Relaxed structures from a DFT study of these cases:
- a single Ir adatom on W(110)
- a 2-atom Ir cluster on W(110)
- a 3-atom Ir cluster on W(110)
- a 4-atom Ir cluster on W(110)
- a 5-atom Ir cluster on W(110)
- a 6-atom Ir cluster on W(110)

They can include metastable forms and reference structures, such as a clean host or a free molecule. Learned potentials proposed many of the starting structures, and made any amorphous part.

A slab (Ir3W96), relaxed in r2SCAN+rVV10 with the first 48 atoms held:
99
Lattice="10.9521 -7.7443 0 7.3014 10.3257 0 0 0 25.2" pbc="T T F"
W 7.301 -5.163 2
W 10.039 -5.163 2
W 3.651 -2.581 2
W 6.389 -2.581 2
W 9.127 -2.581 2
W 11.865 -2.581 2
W 0 0 2
W 2.738 0 2
W 5.476 0 2
W 8.214 0 2
W 10.952 0 2
W 13.69 0 2
W 1.825 2.581 2
W 4.563 2.581 2
W 7.301 2.581 2
W 10.039 2.581 2
W 12.778 2.581 2
W 15.516 2.581 2
W 3.651 5.163 2
W 6.389 5.163 2
W 9.127 5.163 2
W 11.865 5.163 2
W 5.476 7.744 2
W 8.214 7.744 2
W 9.127 -6.454 4.236
W 5.476 -3.872 4.236
W 8.214 -3.872 4.236
W 10.952 -3.872 4.236
W 1.825 -1.291 4.236
W 4.563 -1.291 4.236
W 7.301 -1.291 4.236
W 10.039 -1.291 4.236
W 12.778 -1.291 4.236
W 0.913 1.291 4.236
W 3.651 1.291 4.236
W 6.389 1.291 4.236
W 9.127 1.291 4.236
W 11.865 1.291 4.236
W 14.603 1.291 4.236
W 2.738 3.872 4.236
W 5.476 3.872 4.236
W 8.214 3.872 4.236
W 10.952 3.872 4.236
W 13.69 3.872 4.236
W 4.563 6.454 4.236
W 7.301 6.454 4.236
W 10.039 6.454 4.236
W 6.389 9.035 4.236
W 10.014 -5.178 6.449
W 8.239 7.759 6.449
W 12.749 -5.179 6.451
W 3.666 -2.583 6.475
W 6.402 -2.58 6.48
W 9.141 -2.583 6.495
W 11.873 -2.583 6.507
W 0 0 6.468
W 2.744 -0.006 6.473
W 5.484 -0.004 6.483
W 8.229 -0.001 6.496
W 10.971 -0.004 6.5
W 13.718 0.014 6.458
W 4.536 2.567 6.458
W 7.282 2.586 6.501
W 10.025 2.582 6.496
W 12.769 2.586 6.483
W 15.51 2.588 6.473
W 3.651 5.163 6.512
W 6.381 5.165 6.507
W 9.112 5.164 6.495
W 11.851 5.162 6.48
W 14.587 5.164 6.474
W 5.504 7.761 6.452
W 11.841 -6.481 8.614
W 5.476 -3.872 8.643
W 1.851 -1.295 8.626
W 4.582 -1.294 8.641
W 7.336 -1.292 8.642
W 3.627 1.269 8.62
W 6.371 1.285 8.641
W 11.882 1.296 8.641
W 14.626 1.313 8.62
W 10.917 3.873 8.642
W 13.672 3.876 8.641
W 16.403 3.877 8.626
W 6.412 9.063 8.613
W 13.591 -3.966 8.701
W 8.188 -3.878 8.651
W 10.864 -3.949 8.684
W 10.102 -1.302 8.736
W 12.89 -1.226 8.725
W 9.127 1.291 8.652
W 5.364 3.807 8.726
W 8.151 3.882 8.736
W 4.663 6.548 8.703
W 7.389 6.531 8.684
W 10.065 6.459 8.651
Ir 11.858 -2.631 10.482
Ir 3.656 5.16 10.506
Ir 6.403 5.21 10.484

A slab (Ir3W96), relaxed in r2SCAN+rVV10 with the first 48 atoms held:
99
Lattice="10.9521 -7.7443 0 7.3014 10.3257 0 0 0 25.2" pbc="T T F"
W 7.301 -5.163 2
W 10.039 -5.163 2
W 3.651 -2.581 2
W 6.389 -2.581 2
W 9.127 -2.581 2
W 11.865 -2.581 2
W 0 0 2
W 2.738 0 2
W 5.476 0 2
W 8.214 0 2
W 10.952 0 2
W 13.69 0 2
W 1.825 2.581 2
W 4.563 2.581 2
W 7.301 2.581 2
W 10.039 2.581 2
W 12.778 2.581 2
W 15.516 2.581 2
W 3.651 5.163 2
W 6.389 5.163 2
W 9.127 5.163 2
W 11.865 5.163 2
W 5.476 7.744 2
W 8.214 7.744 2
W 9.127 -6.454 4.236
W 5.476 -3.872 4.236
W 8.214 -3.872 4.236
W 10.952 -3.872 4.236
W 1.825 -1.291 4.236
W 4.563 -1.291 4.236
W 7.301 -1.291 4.236
W 10.039 -1.291 4.236
W 12.778 -1.291 4.236
W 0.913 1.291 4.236
W 3.651 1.291 4.236
W 6.389 1.291 4.236
W 9.127 1.291 4.236
W 11.865 1.291 4.236
W 14.603 1.291 4.236
W 2.738 3.872 4.236
W 5.476 3.872 4.236
W 8.214 3.872 4.236
W 10.952 3.872 4.236
W 13.69 3.872 4.236
W 4.563 6.454 4.236
W 7.301 6.454 4.236
W 10.039 6.454 4.236
W 6.389 9.035 4.236
W 10.95 -7.743 6.491
W 7.301 -5.163 6.488
W 10.044 -5.167 6.493
W 12.782 -5.144 6.455
W 3.652 -2.583 6.491
W 6.383 -2.578 6.493
W 9.122 -2.588 6.482
W 11.859 -2.577 6.478
W 14.597 -2.577 6.48
W 2.744 0.008 6.489
W 5.492 0.011 6.455
W 8.22 -0.004 6.478
W 10.952 0 6.476
W 13.684 0.004 6.478
W 16.412 -0.011 6.455
W 4.567 2.586 6.479
W 7.307 2.577 6.48
W 10.045 2.577 6.478
W 12.782 2.588 6.482
W 15.521 2.578 6.493
W 9.122 5.144 6.455
W 6.385 5.158 6.478
W 11.86 5.167 6.493
W 8.208 7.736 6.489
W 8.205 -3.885 8.644
W 10.947 -3.856 8.645
W 13.682 -3.851 8.624
W 7.319 -1.29 8.645
W 10.039 -1.292 8.637
W 12.771 -1.286 8.643
W 15.493 -1.29 8.624
W 3.678 1.33 8.618
W 6.412 1.29 8.624
W 9.134 1.286 8.643
W 11.866 1.292 8.637
W 14.585 1.29 8.645
W 5.476 3.872 8.64
W 8.222 3.851 8.624
W 10.957 3.856 8.645
W 13.699 3.885 8.644
W 7.274 6.415 8.618
W 9.152 -6.471 8.703
W 11.888 -6.396 8.695
W 5.451 -3.854 8.703
W 1.825 -1.291 8.718
W 4.61 -1.249 8.695
W 17.294 1.249 8.696
W 10.016 6.396 8.696
Ir 3.303 -2.335 10.495
Ir 0.348 -0.246 10.495
Ir 1.826 -1.29 12.057

A slab (Ir3W96), relaxed in RPBE with the first 48 atoms held:
99
Lattice="11.0765 -7.8323 0 7.3843 10.443 0 0 0 25.4863" pbc="T T F"
W 7.384 -5.222 2.023
W 10.153 -5.222 2.023
W 3.692 -2.61 2.023
W 6.462 -2.61 2.023
W 9.231 -2.61 2.023
W 12 -2.61 2.023
W 0 0 2.023
W 2.769 0 2.023
W 5.538 0 2.023
W 8.307 0 2.023
W 11.076 0 2.023
W 13.846 0 2.023
W 1.846 2.61 2.023
W 4.615 2.61 2.023
W 7.384 2.61 2.023
W 10.153 2.61 2.023
W 12.923 2.61 2.023
W 15.692 2.61 2.023
W 3.693 5.222 2.023
W 6.462 5.222 2.023
W 9.231 5.222 2.023
W 12 5.222 2.023
W 5.538 7.832 2.023
W 8.307 7.832 2.023
W 9.231 -6.527 4.284
W 5.538 -3.916 4.284
W 8.307 -3.916 4.284
W 11.076 -3.916 4.284
W 1.846 -1.306 4.284
W 4.615 -1.306 4.284
W 7.384 -1.306 4.284
W 10.153 -1.306 4.284
W 12.923 -1.306 4.284
W 0.923 1.306 4.284
W 3.692 1.306 4.284
W 6.462 1.306 4.284
W 9.231 1.306 4.284
W 12 1.306 4.284
W 14.769 1.306 4.284
W 2.769 3.916 4.284
W 5.538 3.916 4.284
W 8.307 3.916 4.284
W 11.076 3.916 4.284
W 13.846 3.916 4.284
W 4.615 6.527 4.284
W 7.384 6.527 4.284
W 10.153 6.527 4.284
W 6.462 9.138 4.284
W 10.127 -5.237 6.518
W 12.892 -5.238 6.523
W 3.708 -2.612 6.546
W 0 0 6.539
W 2.775 -0.005 6.545
W 13.876 0.013 6.531
W 4.585 2.598 6.531
W 15.686 2.616 6.545
W 14.752 5.223 6.546
W 5.568 7.849 6.523
W 8.334 7.848 6.518
W 6.475 -2.608 6.552
W 9.246 -2.612 6.569
W 12.009 -2.614 6.585
W 5.547 -0.003 6.556
W 8.323 -0.001 6.569
W 11.098 -0.006 6.575
W 7.363 2.617 6.575
W 10.137 2.612 6.569
W 12.914 2.614 6.556
W 3.692 5.222 6.592
W 6.452 5.224 6.585
W 9.214 5.223 6.569
W 11.986 5.219 6.552
W 11.973 -6.556 8.703
W 5.538 -3.916 8.733
W 8.277 -3.925 8.74
W 1.873 -1.309 8.715
W 4.633 -1.31 8.732
W 7.418 -1.309 8.732
W 3.667 1.282 8.71
W 6.442 1.3 8.73
W 9.23 1.305 8.741
W 12.019 1.311 8.73
W 14.794 1.329 8.71
W 11.043 3.92 8.733
W 13.827 3.92 8.732
W 16.587 3.92 8.715
W 10.183 6.535 8.74
W 6.487 9.167 8.703
W 10.98 -3.999 8.781
W 13.737 -4.014 8.805
W 10.214 -1.318 8.828
W 13.043 -1.238 8.829
W 5.417 3.849 8.828
W 8.247 3.928 8.828
W 4.723 6.625 8.804
W 7.479 6.61 8.781
Ir 11.974 -2.655 10.602
Ir 3.695 5.221 10.625
Ir 6.493 5.263 10.601

A slab (Ir3W96), relaxed in PBEsol with the first 48 atoms held:
99
Lattice="10.9275 -7.7269 0 7.285 10.3025 0 0 0 25.1433" pbc="T T F"
W 7.285 -5.151 1.995
W 10.017 -5.151 1.995
W 3.643 -2.575 1.995
W 6.375 -2.575 1.995
W 9.106 -2.575 1.995
W 11.838 -2.575 1.995
W 0 0 1.995
W 2.732 0 1.995
W 5.464 0 1.995
W 8.195 0 1.995
W 10.927 0 1.995
W 13.659 0 1.995
W 1.821 2.575 1.995
W 4.553 2.575 1.995
W 7.285 2.575 1.995
W 10.017 2.575 1.995
W 12.749 2.575 1.995
W 15.481 2.575 1.995
W 3.643 5.151 1.995
W 6.375 5.151 1.995
W 9.106 5.151 1.995
W 11.838 5.151 1.995
W 5.464 7.727 1.995
W 8.195 7.727 1.995
W 9.106 -6.439 4.227
W 5.464 -3.863 4.227
W 8.195 -3.863 4.227
W 10.927 -3.863 4.227
W 1.821 -1.288 4.227
W 4.553 -1.288 4.227
W 7.285 -1.288 4.227
W 10.017 -1.288 4.227
W 12.749 -1.288 4.227
W 0.911 1.288 4.227
W 3.643 1.288 4.227
W 6.375 1.288 4.227
W 9.106 1.288 4.227
W 11.838 1.288 4.227
W 14.57 1.288 4.227
W 2.732 3.863 4.227
W 5.464 3.863 4.227
W 8.195 3.863 4.227
W 10.927 3.863 4.227
W 13.659 3.863 4.227
W 4.553 6.439 4.227
W 7.285 6.44 4.227
W 10.017 6.44 4.227
W 6.375 9.015 4.227
W 9.991 -5.166 6.428
W 12.72 -5.168 6.432
W 0 0 6.448
W 13.688 0.013 6.44
W 4.525 2.563 6.44
W 5.493 7.744 6.432
W 8.221 7.742 6.428
W 3.658 -2.577 6.455
W 6.387 -2.573 6.459
W 9.12 -2.576 6.476
W 11.846 -2.578 6.495
W 2.738 -0.006 6.453
W 5.472 -0.003 6.465
W 8.212 0 6.477
W 10.948 -0.005 6.483
W 7.265 2.58 6.483
W 10.001 2.576 6.477
W 12.74 2.578 6.465
W 15.475 2.581 6.453
W 11.825 5.149 6.459
W 3.643 5.151 6.501
W 6.367 5.154 6.495
W 9.092 5.152 6.476
W 14.554 5.152 6.455
W 11.813 -6.47 8.589
W 5.463 -3.863 8.614
W 8.163 -3.87 8.624
W 1.849 -1.291 8.599
W 4.572 -1.293 8.614
W 7.318 -1.291 8.615
W 3.619 1.262 8.595
W 6.359 1.281 8.616
W 9.106 1.288 8.625
W 11.854 1.295 8.616
W 14.593 1.313 8.595
W 10.894 3.867 8.615
W 13.641 3.868 8.614
W 16.363 3.867 8.599
W 10.049 6.445 8.623
W 6.4 9.046 8.589
W 10.823 -3.951 8.659
W 13.54 -3.964 8.68
W 10.082 -1.305 8.708
W 12.873 -1.216 8.704
W 5.338 3.792 8.703
W 8.13 3.88 8.709
W 4.672 6.54 8.68
W 7.388 6.527 8.658
Ir 11.837 -2.631 10.444
Ir 6.381 5.203 10.443
Ir 3.645 5.15 10.466

A slab (Ir3W96), relaxed in RPBE with the first 48 atoms held:
99
Lattice="11.0765 -7.8323 0 7.3843 10.443 0 0 0 25.4863" pbc="T T F"
W 7.384 -5.222 2.023
W 10.153 -5.222 2.023
W 3.692 -2.61 2.023
W 6.462 -2.61 2.023
W 9.231 -2.61 2.023
W 12 -2.61 2.023
W 0 0 2.023
W 2.769 0 2.023
W 5.538 0 2.023
W 8.307 0 2.023
W 11.076 0 2.023
W 13.846 0 2.023
W 1.846 2.61 2.023
W 4.615 2.61 2.023
W 7.384 2.61 2.023
W 10.153 2.61 2.023
W 12.923 2.61 2.023
W 15.692 2.61 2.023
W 3.693 5.222 2.023
W 6.462 5.222 2.023
W 9.231 5.222 2.023
W 12 5.222 2.023
W 5.538 7.832 2.023
W 8.307 7.832 2.023
W 9.231 -6.527 4.284
W 5.538 -3.916 4.284
W 8.307 -3.916 4.284
W 11.076 -3.916 4.284
W 1.846 -1.306 4.284
W 4.615 -1.306 4.284
W 7.384 -1.306 4.284
W 10.153 -1.306 4.284
W 12.923 -1.306 4.284
W 0.923 1.306 4.284
W 3.692 1.306 4.284
W 6.462 1.306 4.284
W 9.231 1.306 4.284
W 12 1.306 4.284
W 14.769 1.306 4.284
W 2.769 3.916 4.284
W 5.538 3.916 4.284
W 8.307 3.916 4.284
W 11.076 3.916 4.284
W 13.846 3.916 4.284
W 4.615 6.527 4.284
W 7.384 6.527 4.284
W 10.153 6.527 4.284
W 6.462 9.138 4.284
W 12.928 -5.203 6.525
W 11.993 -2.607 6.549
W 5.554 0.011 6.525
W 8.313 -0.004 6.549
W 11.076 0 6.548
W 13.84 0.004 6.549
W 16.599 -0.011 6.526
W 4.618 2.615 6.549
W 10.16 2.607 6.549
W 6.458 5.217 6.549
W 9.225 5.203 6.525
W 7.384 -5.221 6.562
W 10.159 -5.226 6.567
W 3.692 -2.611 6.568
W 6.455 -2.607 6.567
W 9.225 -2.618 6.555
W 14.763 -2.607 6.551
W 0 0 6.568
W 2.774 0.007 6.565
W 7.39 2.607 6.551
W 12.928 2.618 6.555
W 15.698 2.608 6.567
W 11.994 5.226 6.567
W 8.302 7.825 6.566
W 8.298 -3.929 8.736
W 11.074 -3.899 8.734
W 13.838 -3.894 8.713
W 7.402 -1.302 8.734
W 10.153 -1.306 8.728
W 12.916 -1.301 8.733
W 15.668 -1.306 8.714
W 3.723 1.349 8.706
W 6.485 1.306 8.713
W 9.237 1.301 8.733
W 12 1.306 8.728
W 14.751 1.302 8.734
W 5.538 3.916 8.729
W 8.315 3.894 8.713
W 11.079 3.899 8.734
W 13.855 3.929 8.736
W 7.354 6.484 8.706
W 9.257 -6.545 8.796
W 12.024 -6.469 8.791
W 5.512 -3.898 8.796
W 1.846 -1.305 8.822
W 4.661 -1.263 8.791
W 17.492 1.263 8.791
W 10.129 6.469 8.791
Ir 3.347 -2.367 10.622
Ir 0.345 -0.244 10.622
Ir 1.847 -1.304 12.208

A slab (Ir3W96), relaxed in PBEsol with the first 48 atoms held:
99
Lattice="10.9275 -7.7269 0 7.285 10.3025 0 0 0 25.1433" pbc="T T F"
W 7.285 -5.151 1.995
W 10.017 -5.151 1.995
W 3.643 -2.575 1.995
W 6.375 -2.575 1.995
W 9.106 -2.575 1.995
W 11.838 -2.575 1.995
W 0 0 1.995
W 2.732 0 1.995
W 5.464 0 1.995
W 8.195 0 1.995
W 10.927 0 1.995
W 13.659 0 1.995
W 1.821 2.575 1.995
W 4.553 2.575 1.995
W 7.285 2.575 1.995
W 10.017 2.575 1.995
W 12.749 2.575 1.995
W 15.481 2.575 1.995
W 3.643 5.151 1.995
W 6.375 5.151 1.995
W 9.106 5.151 1.995
W 11.838 5.151 1.995
W 5.464 7.727 1.995
W 8.195 7.727 1.995
W 9.106 -6.439 4.227
W 5.464 -3.863 4.227
W 8.195 -3.863 4.227
W 10.927 -3.863 4.227
W 1.821 -1.288 4.227
W 4.553 -1.288 4.227
W 7.285 -1.288 4.227
W 10.017 -1.288 4.227
W 12.749 -1.288 4.227
W 0.911 1.288 4.227
W 3.643 1.288 4.227
W 6.375 1.288 4.227
W 9.106 1.288 4.227
W 11.838 1.288 4.227
W 14.57 1.288 4.227
W 2.732 3.863 4.227
W 5.464 3.863 4.227
W 8.195 3.863 4.227
W 10.927 3.863 4.227
W 13.659 3.863 4.227
W 4.553 6.439 4.227
W 7.285 6.44 4.227
W 10.017 6.44 4.227
W 6.375 9.015 4.227
W 12.754 -5.133 6.434
W 5.479 0.011 6.434
W 16.376 -0.011 6.434
W 9.101 5.134 6.434
W 10.926 -7.726 6.476
W 7.285 -5.151 6.471
W 10.021 -5.155 6.476
W 3.644 -2.577 6.477
W 6.37 -2.573 6.476
W 9.101 -2.583 6.463
W 11.832 -2.572 6.458
W 14.565 -2.572 6.46
W 2.737 0.007 6.473
W 8.201 -0.004 6.458
W 10.928 0 6.455
W 13.654 0.004 6.458
W 4.556 2.579 6.458
W 7.29 2.572 6.46
W 10.023 2.572 6.458
W 12.754 2.583 6.463
W 15.485 2.573 6.476
W 6.372 5.148 6.458
W 11.834 5.155 6.476
W 8.191 7.72 6.473
W 8.186 -3.877 8.62
W 10.924 -3.843 8.618
W 13.654 -3.841 8.597
W 7.306 -1.284 8.618
W 10.017 -1.288 8.609
W 12.743 -1.283 8.616
W 15.457 -1.29 8.597
W 3.673 1.331 8.594
W 6.398 1.29 8.597
W 9.112 1.283 8.616
W 11.838 1.288 8.609
W 14.549 1.284 8.618
W 8.201 3.841 8.597
W 10.931 3.843 8.618
W 5.464 3.863 8.613
W 13.669 3.877 8.62
W 7.254 6.396 8.594
W 9.136 -6.46 8.681
W 11.866 -6.376 8.665
W 5.434 -3.842 8.681
W 1.821 -1.288 8.693
W 4.603 -1.24 8.665
W 17.251 1.24 8.665
W 9.989 6.376 8.665
Ir 3.311 -2.341 10.461
Ir 0.331 -0.234 10.461
Ir 1.822 -1.288 12.004

A slab (Ir4W96), relaxed in r2SCAN+rVV10 with the first 48 atoms held:
100
Lattice="10.9521 -7.7443 0 7.3014 10.3257 0 0 0 25.2" pbc="T T F"
W 7.301 -5.163 2
W 10.039 -5.163 2
W 3.651 -2.581 2
W 6.389 -2.581 2
W 9.127 -2.581 2
W 11.865 -2.581 2
W 0 0 2
W 2.738 0 2
W 5.476 0 2
W 8.214 0 2
W 10.952 0 2
W 13.69 0 2
W 1.825 2.581 2
W 4.563 2.581 2
W 7.301 2.581 2
W 10.039 2.581 2
W 12.778 2.581 2
W 15.516 2.581 2
W 3.651 5.163 2
W 6.389 5.163 2
W 9.127 5.163 2
W 11.865 5.163 2
W 5.476 7.744 2
W 8.214 7.744 2
W 9.127 -6.454 4.236
W 5.476 -3.872 4.236
W 8.214 -3.872 4.236
W 10.952 -3.872 4.236
W 1.825 -1.291 4.236
W 4.563 -1.291 4.236
W 7.301 -1.291 4.236
W 10.039 -1.291 4.236
W 12.778 -1.291 4.236
W 0.913 1.291 4.236
W 3.651 1.291 4.236
W 6.389 1.291 4.236
W 9.127 1.291 4.236
W 11.865 1.291 4.236
W 14.603 1.291 4.236
W 2.738 3.872 4.236
W 5.476 3.872 4.236
W 8.214 3.872 4.236
W 10.952 3.872 4.236
W 13.69 3.872 4.236
W 4.563 6.454 4.236
W 7.301 6.454 4.236
W 10.039 6.454 4.236
W 6.389 9.035 4.236
W 13.718 0.018 6.447
W 9.098 5.145 6.447
W 10.006 -5.177 6.467
W 12.756 -5.163 6.499
W 3.66 -2.58 6.508
W 6.395 -2.58 6.518
W 9.122 -2.583 6.518
W 11.855 -2.584 6.508
W 14.582 -2.576 6.494
W 0.02 -0.011 6.492
W 2.759 0 6.499
W 5.51 0.014 6.467
W 8.25 0.013 6.454
W 10.984 0.012 6.451
W 4.544 2.592 6.492
W 7.293 2.587 6.479
W 10.037 2.581 6.467
W 12.78 2.582 6.467
W 15.524 2.576 6.478
W 14.568 5.15 6.455
W 6.368 5.161 6.477
W 11.832 5.151 6.451
W 5.496 7.746 6.477
W 8.234 7.739 6.494
W 0.91 1.269 8.645
W 3.654 1.311 8.646
W 6.414 1.311 8.622
W 9.162 1.307 8.617
W 11.898 1.313 8.616
W 14.631 1.295 8.626
W 5.435 3.876 8.642
W 8.187 3.868 8.626
W 10.919 3.851 8.615
W 13.656 3.856 8.617
W 16.404 3.851 8.623
W 7.285 6.438 8.648
W 4.579 6.469 8.648
W 6.429 9.032 8.642
W 8.081 -3.96 8.726
W 10.84 -3.946 8.728
W 13.603 -3.86 8.74
W 1.912 -1.303 8.738
W 4.676 -1.216 8.727
W 7.436 -1.203 8.725
W 10.158 -1.206 8.708
W 12.868 -1.205 8.687
W 9.95 6.37 8.685
W 12.659 6.37 8.706
Ir 6.393 -2.567 10.502
Ir 9.138 -2.6 10.503
Ir 11.907 -2.55 10.492
Ir 10.928 7.703 10.49

A slab (Ir4W96), relaxed in r2SCAN+rVV10 with the first 48 atoms held:
100
Lattice="10.9521 -7.7443 0 7.3014 10.3257 0 0 0 25.2" pbc="T T F"
W 7.301 -5.163 2
W 10.039 -5.163 2
W 3.651 -2.581 2
W 6.389 -2.581 2
W 9.127 -2.581 2
W 11.865 -2.581 2
W 0 0 2
W 2.738 0 2
W 5.476 0 2
W 8.214 0 2
W 10.952 0 2
W 13.69 0 2
W 1.825 2.581 2
W 4.563 2.581 2
W 7.301 2.581 2
W 10.039 2.581 2
W 12.778 2.581 2
W 15.516 2.581 2
W 3.651 5.163 2
W 6.389 5.163 2
W 9.127 5.163 2
W 11.865 5.163 2
W 5.476 7.744 2
W 8.214 7.744 2
W 9.127 -6.454 4.236
W 5.476 -3.872 4.236
W 8.214 -3.872 4.236
W 10.952 -3.872 4.236
W 1.825 -1.291 4.236
W 4.563 -1.291 4.236
W 7.301 -1.291 4.236
W 10.039 -1.291 4.236
W 12.778 -1.291 4.236
W 0.913 1.291 4.236
W 3.651 1.291 4.236
W 6.389 1.291 4.236
W 9.127 1.291 4.236
W 11.865 1.291 4.236
W 14.603 1.291 4.236
W 2.738 3.872 4.236
W 5.476 3.872 4.236
W 8.214 3.872 4.236
W 10.952 3.872 4.236
W 13.69 3.872 4.236
W 4.563 6.454 4.236
W 7.301 6.454 4.236
W 10.039 6.454 4.236
W 6.389 9.035 4.236
W 10.958 0.027 6.447
W 15.496 2.554 6.443
W 3.674 5.177 6.447
W 10.037 -5.167 6.497
W 12.772 -5.162 6.501
W 3.657 -2.573 6.484
W 6.402 -2.588 6.5
W 9.129 -2.586 6.502
W 11.882 -2.557 6.459
W 2.727 0.011 6.5
W 5.475 -0.001 6.5
W 8.22 -0.011 6.499
W 13.692 0.003 6.47
W 4.551 2.583 6.499
W 7.295 2.572 6.479
W 10.028 2.59 6.475
W 12.763 2.587 6.473
W 18.235 2.569 6.464
W 14.597 5.141 6.464
W 6.401 5.155 6.475
W 9.128 5.165 6.472
W 11.861 5.169 6.476
W 5.486 7.733 6.473
W 8.221 7.743 6.476
W 4.575 -1.275 8.648
W 12.809 -1.246 8.603
W 6.377 1.275 8.642
W 9.11 1.315 8.645
W 11.847 1.315 8.618
W 14.595 1.28 8.613
W 5.505 3.865 8.645
W 8.216 3.876 8.636
W 10.934 3.88 8.642
W 13.647 3.861 8.626
W 4.592 6.445 8.618
W 7.315 6.439 8.642
W 12.772 6.45 8.639
W 10.045 6.461 8.634
W 6.393 8.991 8.626
W 9.125 9.029 8.639
W 11.803 -6.51 8.735
W 8.181 -3.949 8.735
W 11.01 -3.791 8.71
W 7.349 -1.343 8.729
W 10.084 -1.203 8.693
W 3.585 1.318 8.729
W 16.337 3.743 8.659
W 2.806 3.944 8.693
Ir 9.949 -5.293 10.502
Ir 12.562 -4.848 10.525
Ir 9.496 -2.681 10.525
Ir 11.062 -3.717 12.168

A slab (Ir4W96), relaxed in RPBE with the first 48 atoms held:
100
Lattice="11.0765 -7.8323 0 7.3843 10.443 0 0 0 25.4863" pbc="T T F"
W 7.384 -5.222 2.023
W 10.153 -5.222 2.023
W 3.692 -2.61 2.023
W 6.462 -2.61 2.023
W 9.231 -2.61 2.023
W 12 -2.61 2.023
W 0 0 2.023
W 2.769 0 2.023
W 5.538 0 2.023
W 8.307 0 2.023
W 11.076 0 2.023
W 13.846 0 2.023
W 1.846 2.61 2.023
W 4.615 2.61 2.023
W 7.384 2.61 2.023
W 10.153 2.61 2.023
W 12.923 2.61 2.023
W 15.692 2.61 2.023
W 3.693 5.222 2.023
W 6.462 5.222 2.023
W 9.231 5.222 2.023
W 12 5.222 2.023
W 5.538 7.832 2.023
W 8.307 7.832 2.023
W 9.231 -6.527 4.284
W 5.538 -3.916 4.284
W 8.307 -3.916 4.284
W 11.076 -3.916 4.284
W 1.846 -1.306 4.284
W 4.615 -1.306 4.284
W 7.384 -1.306 4.284
W 10.153 -1.306 4.284
W 12.923 -1.306 4.284
W 0.923 1.306 4.284
W 3.692 1.306 4.284
W 6.462 1.306 4.284
W 9.231 1.306 4.284
W 12 1.306 4.284
W 14.769 1.306 4.284
W 2.769 3.916 4.284
W 5.538 3.916 4.284
W 8.307 3.916 4.284
W 11.076 3.916 4.284
W 13.846 3.916 4.284
W 4.615 6.527 4.284
W 7.384 6.527 4.284
W 10.153 6.527 4.284
W 6.462 9.138 4.284
W 10.116 -5.234 6.541
W 5.575 0.012 6.541
W 8.346 0.012 6.527
W 11.111 0.012 6.521
W 13.875 0.019 6.516
W 7.375 2.615 6.55
W 10.151 2.61 6.537
W 12.925 2.612 6.537
W 6.44 5.219 6.548
W 9.201 5.203 6.516
W 11.965 5.209 6.521
W 14.73 5.209 6.527
W 5.56 7.835 6.548
W 12.898 -5.221 6.574
W 3.703 -2.609 6.586
W 6.467 -2.609 6.596
W 9.224 -2.612 6.596
W 11.988 -2.612 6.586
W 14.746 -2.606 6.566
W 0.021 -0.01 6.565
W 2.793 -0.001 6.574
W 4.594 2.621 6.565
W 15.7 2.607 6.55
W 8.33 7.827 6.567
W 0.917 1.284 8.734
W 3.697 1.327 8.734
W 6.488 1.328 8.713
W 9.268 1.325 8.707
W 12.037 1.328 8.705
W 14.798 1.311 8.716
W 5.497 3.921 8.732
W 8.278 3.911 8.716
W 11.039 3.893 8.705
W 13.808 3.897 8.707
W 16.587 3.894 8.713
W 4.635 6.545 8.738
W 7.365 6.509 8.738
W 6.502 9.132 8.732
W 8.157 -4.008 8.829
W 10.949 -3.992 8.829
W 13.761 -3.902 8.831
W 1.931 -1.321 8.831
W 4.742 -1.231 8.829
W 7.534 -1.213 8.828
W 10.286 -1.214 8.807
W 13.021 -1.216 8.782
W 10.053 6.436 8.783
W 12.789 6.434 8.808
Ir 6.453 -2.594 10.618
Ir 9.235 -2.625 10.618
Ir 12.052 -2.582 10.606
Ir 11.022 7.803 10.607
